Relaxed point defects in SiCrLiO4 (Imma)

Each is one defect in a periodic cell, named by the atoms that it adds and removes. Nearby atoms may have rearranged, and its site needn't be the most stable one. Unless it was free, the lattice is the bulk crystal's, which may come from another functional.

One O vacancy (Cr16Li16O63Si16), relaxed in r2SCAN+U:
111
Lattice="-11.0233 0 0 -5.5116 5.7235 7.8678 11.0233 0 -15.7357" pbc="T T T"
Li -1.379 1.429 -13.765
Li 1.379 1.429 -13.765
Cr -2.758 0.004 -11.797
Cr 2.758 0.004 -11.797
O -1.351 1.43 -11.737
O 1.351 1.43 -11.737
O 4.161 1.432 -11.74
O 6.863 1.432 -11.74
Si 0 1.435 -10.739
Si 5.512 1.421 -10.734
O -2.756 0.078 -9.828
O 0 0.081 -9.833
O 2.756 0.078 -9.828
O 5.512 0.076 -9.839
O -2.758 2.783 -9.828
O 0 2.787 -9.834
O 2.758 2.783 -9.828
O 5.512 2.782 -9.835
Si -2.76 1.431 -8.924
Si 2.76 1.431 -8.924
Cr 0 0.003 -7.868
O -4.103 1.433 -7.908
O -1.406 1.432 -7.924
O 1.406 1.432 -7.924
O 4.103 1.433 -7.908
Cr 0 2.865 -7.868
Cr 5.512 2.857 -7.875
Cr 5.512 5.72 -7.868
O -4.104 4.292 -7.805
O -1.404 4.298 -7.809
O 1.404 4.298 -7.809
O 4.104 4.292 -7.805
Si -2.751 4.305 -6.807
Si 2.752 4.305 -6.807
Li -1.36 1.437 -5.891
Li 1.361 1.436 -5.892
Li -4.043 1.54 -5.936
Li 4.043 1.54 -5.937
O -5.512 2.927 -5.899
O 0 2.943 -5.899
O -2.742 2.954 -5.899
O 2.742 2.954 -5.899
O -5.512 5.636 -5.901
O 0 5.647 -5.901
O -2.754 5.653 -5.899
O 2.754 5.653 -5.899
Si -5.512 4.287 -4.995
Si 0 4.296 -4.994
O -6.862 4.29 -3.995
O -4.161 4.29 -3.995
O -1.35 4.294 -3.992
O 1.35 4.294 -3.992
O -6.854 1.426 -3.899
O -4.17 1.426 -3.899
O -1.35 1.432 -3.872
O 1.351 1.432 -3.873
Cr -2.75 2.865 -3.927
Cr 2.75 2.865 -3.927
Si -5.512 1.427 -2.881
Si 0 1.431 -2.87
O -8.262 0.079 -1.971
O -5.512 0.08 -1.971
O -2.761 0.079 -1.971
O 0 0.076 -1.968
O -8.265 2.785 -1.966
O -5.512 2.78 -1.975
O -2.758 2.785 -1.966
O 0 2.782 -1.967
Li -6.892 4.296 -1.965
Li -4.131 4.296 -1.965
Li -1.36 4.317 -1.96
Li 1.36 4.317 -1.96
Si -8.266 1.43 -1.065
Si -2.757 1.43 -1.065
O -9.614 1.424 -0.063
O -6.917 1.434 -0.062
O -4.107 1.434 -0.062
O -1.409 1.424 -0.063
Cr -5.512 0.004 -0.002
Cr -11.023 2.85 0.003
Cr -5.512 2.864 -0.002
O -9.62 4.283 0.08
O -6.919 4.297 0.068
O -4.104 4.297 0.068
O -1.403 4.283 0.08
Cr -11.023 5.703 0.081
Si -8.269 4.289 1.07
Si -2.754 4.289 1.07
Li -6.887 1.434 1.972
Li -4.136 1.434 1.972
O -11.023 2.909 1.965
O -8.26 2.938 1.971
O -5.512 2.941 1.965
O -2.763 2.938 1.971
O -5.512 5.648 1.969
O -8.306 5.655 1.962
O -2.717 5.655 1.962
Si -11.023 4.335 2.793
Si -5.512 4.292 2.871
Cr -13.776 2.864 3.937
Cr -8.27 2.864 3.937
O -12.374 4.297 3.852
O -9.672 4.297 3.852
O -6.863 4.296 3.869
O -4.16 4.296 3.869
Cr -13.772 5.72 3.931
Cr -8.275 5.72 3.931
Li -12.393 4.294 5.89
Li -9.653 4.293 5.89
Li -6.891 4.292 5.899
Li -4.132 4.292 5.899
